Relaxed structures from a DFT study of gaseous ZrCl4(thf); name: tetrachloro(tetrahydrofuran)zirconium

They can include metastable forms and fragments. An ion may have rearranged or come apart. Learned potentials proposed many of the starting structures.

The neutral form of ZrCl4(thf) (4 C, 4 Cl, 8 H, 1 O and 1 Zr atoms, singlet), relaxed in ωB97X-D3(BJ):
18
pbc="F F F"
Zr 1.492 0.749 -1.989
Cl 3.352 0.639 -0.563
Cl 0.436 -1.28 -2.569
Cl 2.662 1.034 -3.991
Cl 0.24 2.733 -2.089
C -1.661 -0.579 0.825
C -0.53 -0.717 1.845
C 0.706 -0.53 0.98
O 0.297 0.417 -0.05
C -1.157 0.544 -0.069
H -2.633 -0.339 1.277
H -1.768 -1.507 0.242
H -0.591 0.078 2.605
H -0.524 -1.687 2.363
H 1.007 -1.465 0.48
H 1.571 -0.099 1.498
H -1.401 1.546 0.315
H -1.498 0.464 -1.11

The cation of ZrCl4(thf) (4 C, 4 Cl, 8 H, 1 O and 1 Zr atoms, charge +1, doublet), relaxed in ωB97X-D3(BJ):
18
pbc="F F F"
Zr 2.266 -0.031 -0.994
Cl 2.456 -1.955 0.536
Cl 2.969 2.066 -0.42
Cl 1.655 -0.267 -3.184
Cl 4.41 -1.258 -0.978
C -1.62 0.796 0.99
C -1.862 -0.593 0.393
C -0.84 -0.667 -0.727
O 0.294 0.16 -0.235
C -0.107 0.91 0.983
H -2.024 0.902 2.007
H -2.066 1.581 0.36
H -1.677 -1.38 1.14
H -2.883 -0.722 0.007
H -1.176 -0.201 -1.664
H -0.45 -1.676 -0.926
H 0.366 0.405 1.839
H 0.287 1.928 0.874

The anion of ZrCl4(thf) (4 C, 4 Cl, 8 H, 1 O and 1 Zr atoms, charge -1, doublet), relaxed in ωB97X-D3(BJ):
18
pbc="F F F"
Zr 1.137 0.283 -2.329
Cl 3.28 0.743 -1.228
Cl -0.228 -1.773 -2.19
Cl 1.986 -0.206 -4.58
Cl -0.153 2.362 -2.599
C -1.495 -0.33 1.175
C -0.199 -0.458 1.98
C 0.853 -0.401 0.878
O 0.298 0.47 -0.128
C -1.11 0.687 0.107
H -2.358 0 1.775
H -1.743 -1.291 0.698
H -0.086 0.393 2.672
H -0.135 -1.389 2.564
H 1.015 -1.391 0.421
H 1.822 0.018 1.182
H -1.241 1.728 0.446
H -1.642 0.556 -0.843

The neutral form of ZrCl3(thf) (4 C, 3 Cl, 8 H, 1 O and 1 Zr atoms, doublet), relaxed in ωB97X-D3(BJ):
17
pbc="F F F"
Zr 1.301 -1.513 -1.801
Cl 1.171 0.627 -2.849
Cl 0.767 -3.196 -3.362
Cl 2.849 -2.343 -0.192
C -1.464 0.626 1.016
C -0.166 1.439 1.031
C 0.888 0.383 0.734
O 0.202 -0.593 -0.11
C -1.229 -0.33 -0.143
H -1.585 0.067 1.958
H -2.361 1.243 0.864
H -0.178 2.197 0.232
H 0.019 1.946 1.988
H 1.238 -0.153 1.628
H 1.756 0.765 0.176
H -1.466 0.132 -1.115
H -1.744 -1.296 -0.055

The cation of ZrCl3(thf) (4 C, 3 Cl, 8 H, 1 O and 1 Zr atoms, charge +1, singlet), relaxed in ωB97X-D3(BJ):
17
pbc="F F F"
Zr 1.397 -1.422 -1.708
Cl 2.211 0.181 -3.121
Cl -0.046 -2.892 -2.698
Cl 3.052 -2.395 -0.468
C -1.484 0.473 1.049
C -0.285 1.425 1.109
C 0.871 0.549 0.667
O 0.245 -0.38 -0.322
C -1.247 -0.309 -0.23
H -1.494 -0.204 1.918
H -2.447 1.001 1.016
H -0.416 2.271 0.416
H -0.112 1.83 2.115
H 1.277 -0.083 1.469
H 1.681 1.079 0.144
H -1.588 0.219 -1.132
H -1.614 -1.343 -0.225

The anion of ZrCl3(thf) (4 C, 3 Cl, 8 H, 1 O and 1 Zr atoms, charge -1, singlet), relaxed in ωB97X-D3(BJ):
17
pbc="F F F"
Zr 2.078 -1.743 -0.483
Cl 3.459 0.138 -1.239
Cl 0.221 -2.815 0.76
Cl 3.595 -3.622 -0.652
C -1.77 0.397 0.124
C -0.889 1.497 0.724
C 0.49 0.843 0.693
O 0.471 -0.009 -0.472
C -0.871 -0.17 -0.969
H -1.971 -0.383 0.875
H -2.729 0.767 -0.271
H -0.905 2.398 0.088
H -1.184 1.79 1.743
H 0.66 0.212 1.581
H 1.332 1.54 0.578
H -0.952 0.397 -1.913
H -1.035 -1.237 -1.166
